Relaxed structures: Fm-3m PbTe(100) on Pm-3m Rb3AuO(110)

6 cells of PbTe(100) on 3 of Rb3AuO(110), with [011] along [1-11]; the film is strained by +2.8% and −3.1% in the plane and +0.2% along its normal. The learned potential PET-MAD placed the film on the substrate, for up to three pairs of terminations. DFT then relaxed up to 6 Å on each side of the interface, with the rest of the substrate held and the rest of the film rigid, and the same atoms of each slab alone.

The interface (18 Au, 18 O, 42 Pb, 54 Rb and 42 Te atoms), relaxed in r2SCAN+rVV10:
174
Lattice="5.4624 7.7249 0 -10.9247 7.7249 0 0 0 60.48" pbc="T T F"
Rb -2.729 2.153 7.932
Rb -8.191 9.878 7.932
Rb -2.729 9.878 7.932
Rb -5.46 7.263 9.344
Rb 0.003 7.264 9.344
Rb -5.46 14.988 9.344
O -8.199 7.844 9.395
O -2.737 7.844 9.395
O 2.725 7.844 9.395
Au -0.001 3.554 9.692
Au -5.463 11.279 9.692
Au -0.001 11.279 9.692
Rb -2.731 5.566 11.108
Rb 2.731 5.566 11.108
Rb -2.731 13.291 11.108
Rb -8.19 9.386 11.611
Rb -2.727 9.386 11.611
Rb 2.735 9.386 11.611
Au 0 0 13.269
Rb -5.462 3.863 13.269
O -2.731 3.862 13.269
Rb 0 3.862 13.269
O 2.731 3.862 13.269
Au -5.462 7.725 13.269
Au 0 7.725 13.269
Rb -5.462 11.587 13.269
O -2.731 11.587 13.269
Rb -2.731 1.931 15.2
Rb -8.193 5.794 15.2
Rb -2.731 5.794 15.2
Rb 2.731 5.794 15.2
Rb -8.193 9.656 15.2
Rb -2.731 9.656 15.2
Rb 0 0 17.131
Au -5.462 3.863 17.131
Au 0 3.862 17.131
O -8.194 7.725 17.131
Rb -5.462 7.725 17.131
O -2.731 7.725 17.131
Rb 0 7.725 17.131
O 2.731 7.725 17.131
Au -5.462 11.587 17.131
Rb -2.731 1.931 19.063
Rb -8.193 5.794 19.063
Rb -2.731 5.794 19.063
Rb 2.731 5.794 19.063
Rb -8.193 9.656 19.063
Rb -2.731 9.656 19.063
Au 0 0 20.994
Rb -5.462 3.863 20.994
O -2.731 3.862 20.994
Rb 0 3.862 20.994
O 2.731 3.862 20.994
Au -5.462 7.725 20.994
Au 0 7.725 20.994
Rb -5.462 11.587 20.994
O -2.731 11.587 20.994
Rb -2.731 1.931 22.925
Rb -8.193 5.794 22.925
Rb -2.731 5.794 22.925
Rb 2.731 5.794 22.925
Rb -8.193 9.656 22.925
Rb -2.731 9.656 22.925
Rb 0 0 24.856
Au -5.462 3.863 24.856
Au 0 3.862 24.856
O -8.194 7.725 24.856
Rb -5.462 7.725 24.856
O -2.731 7.725 24.856
Rb 0 7.725 24.856
O 2.731 7.725 24.856
Au -5.462 11.587 24.856
Rb -2.718 5.507 26.526
Rb 2.691 5.508 26.569
Rb -2.737 13.222 26.556
Rb -8.238 9.474 27.078
Rb -2.662 9.499 27.087
Rb 2.718 9.472 27.09
Au -5.415 7.607 28.31
Au -5.451 15.169 28.346
Au 0.031 7.484 28.388
O 2.644 3.904 28.742
O -2.776 4.001 28.694
O -2.713 11.722 28.803
Rb -5.433 11.148 29.219
Rb -0.107 3.402 29.312
Rb 0.007 11.113 29.338
Rb -8.034 6.312 29.942
Rb 2.833 6.07 30.034
Rb -2.824 6.233 29.996
Te -5.216 5.006 32.931
Te -1.546 2.419 32.977
Te -2.458 8.815 32.974
Te -6.105 11.466 32.975
Pb 1.709 3.042 33.077
Te 1.113 6.277 33.098
Te -8.854 7.592 33.119
Pb -5.611 8.238 33.129
Pb 0.764 9.479 33.13
Pb -2.899 11.913 33.053
Pb 4.47 7 33.241
Pb -1.947 5.547 33.341
Pb -5.231 4.984 36.14
Pb -1.526 2.412 36.171
Te 1.638 3.069 36.182
Pb 1.187 6.269 36.222
Pb -8.81 7.571 36.227
Te -5.643 8.219 36.183
Pb -2.447 8.873 36.159
Te 0.731 9.513 36.182
Pb -6.102 11.426 36.162
Te -2.929 12.066 36.17
Te -2.032 5.63 36.308
Te 4.358 6.927 36.255
Te -1.551 2.418 39.497
Pb 1.635 3.062 39.497
Te -5.193 4.993 39.497
Pb -2.006 5.637 39.497
Te 1.18 6.281 39.497
Pb 4.367 6.924 39.497
Te -8.834 7.568 39.497
Pb -5.648 8.212 39.497
Te -2.462 8.856 39.497
Pb 0.725 9.499 39.497
Te -6.103 11.431 39.497
Pb -2.917 12.074 39.497
Pb -1.551 2.418 42.757
Te 1.635 3.062 42.757
Pb -5.193 4.993 42.757
Te -2.006 5.637 42.757
Pb 1.18 6.281 42.757
Te 4.367 6.924 42.757
Pb -8.834 7.568 42.757
Te -5.648 8.212 42.757
Pb -2.462 8.856 42.757
Te 0.725 9.499 42.757
Pb -6.103 11.431 42.757
Te -2.917 12.074 42.757
Te -1.551 2.418 46.018
Pb 1.635 3.062 46.018
Te -5.193 4.993 46.018
Pb -2.006 5.637 46.018
Te 1.18 6.281 46.018
Pb 4.367 6.924 46.018
Te -8.834 7.568 46.018
Pb -5.648 8.212 46.018
Te -2.462 8.856 46.018
Pb 0.725 9.499 46.018
Te -6.103 11.431 46.018
Pb -2.917 12.074 46.018
Te 1.636 3.049 49.307
Te -2.005 5.624 49.307
Te 4.367 6.912 49.307
Te -5.647 8.199 49.307
Te 0.726 9.487 49.307
Te -2.916 12.062 49.307
Pb -1.548 2.414 49.403
Pb -5.189 4.989 49.403
Pb 1.184 6.277 49.403
Pb -8.831 7.564 49.403
Pb -2.458 8.851 49.403
Pb -6.1 11.427 49.403
Pb 1.63 3.076 52.375
Pb -2.011 5.651 52.375
Pb 4.361 6.938 52.375
Pb -5.653 8.226 52.375
Pb 0.72 9.513 52.375
Pb -2.922 12.088 52.375
Te -1.559 2.413 52.525
Te -5.201 4.987 52.525
Te 1.172 6.275 52.525
Te -8.842 7.562 52.525
Te -2.47 8.85 52.525
Te -6.111 11.425 52.525

The strained slab of Fm-3m PbTe(100) alone (42 Pb and 42 Te atoms), relaxed in r2SCAN+rVV10:
84
Lattice="5.4624 7.7249 0 -10.9247 7.7249 0 0 0 33.6" pbc="T T F"
Te -1.567 2.388 7.033
Te -5.206 4.967 7.033
Te 1.172 6.255 7.034
Te -8.844 7.543 7.032
Te -2.473 8.828 7.033
Te -6.116 11.404 7.036
Pb 1.653 3.099 7.182
Pb -1.988 5.671 7.181
Pb 4.381 6.958 7.186
Pb -5.63 8.252 7.18
Pb 0.745 9.537 7.182
Pb -2.902 12.115 7.182
Pb -1.543 2.406 10.162
Te 1.641 3.039 10.249
Pb -5.186 4.983 10.163
Pb 1.189 6.271 10.162
Pb -8.823 7.557 10.158
Pb -2.454 8.847 10.162
Pb -6.094 11.419 10.164
Te -2.002 5.614 10.253
Te 4.371 6.9 10.254
Te -5.642 8.19 10.252
Te 0.729 9.477 10.253
Te -2.913 12.053 10.253
Te -1.544 2.416 13.54
Pb 1.642 3.059 13.54
Te -5.186 4.991 13.54
Pb -2 5.634 13.54
Te 1.187 6.278 13.54
Pb 4.373 6.922 13.54
Te -8.827 7.566 13.54
Pb -5.641 8.209 13.54
Te -2.455 8.853 13.54
Pb 0.732 9.497 13.54
Te -6.096 11.428 13.54
Pb -2.91 12.072 13.54
Pb -1.544 2.416 16.8
Te 1.642 3.059 16.8
Pb -5.186 4.991 16.8
Te -2 5.634 16.8
Pb 1.187 6.278 16.8
Te 4.373 6.922 16.8
Pb -8.827 7.566 16.8
Te -5.641 8.209 16.8
Pb -2.455 8.853 16.8
Te 0.732 9.497 16.8
Pb -6.096 11.428 16.8
Te -2.91 12.072 16.8
Te -1.544 2.416 20.06
Pb 1.642 3.059 20.06
Te -5.186 4.991 20.06
Pb -2 5.634 20.06
Te 1.187 6.278 20.06
Pb 4.373 6.922 20.06
Te -8.827 7.566 20.06
Pb -5.641 8.209 20.06
Te -2.455 8.853 20.06
Pb 0.732 9.497 20.06
Te -6.096 11.428 20.06
Pb -2.91 12.072 20.06
Te 1.643 3.047 23.349
Te -1.998 5.622 23.349
Te 4.374 6.909 23.349
Te -5.64 8.197 23.349
Te 0.733 9.484 23.349
Te -2.909 12.059 23.349
Pb -1.541 2.412 23.445
Pb -5.182 4.987 23.445
Pb 1.19 6.274 23.445
Pb -8.824 7.561 23.445
Pb -2.451 8.849 23.445
Pb -6.093 11.424 23.445
Pb 1.637 3.073 26.417
Pb -2.005 5.648 26.417
Pb 4.368 6.936 26.417
Pb -5.646 8.223 26.417
Pb 0.727 9.511 26.417
Pb -2.915 12.085 26.417
Te -1.552 2.41 26.568
Te -5.194 4.985 26.568
Te 1.179 6.272 26.568
Te -8.836 7.56 26.568
Te -2.463 8.848 26.568
Te -6.104 11.422 26.568
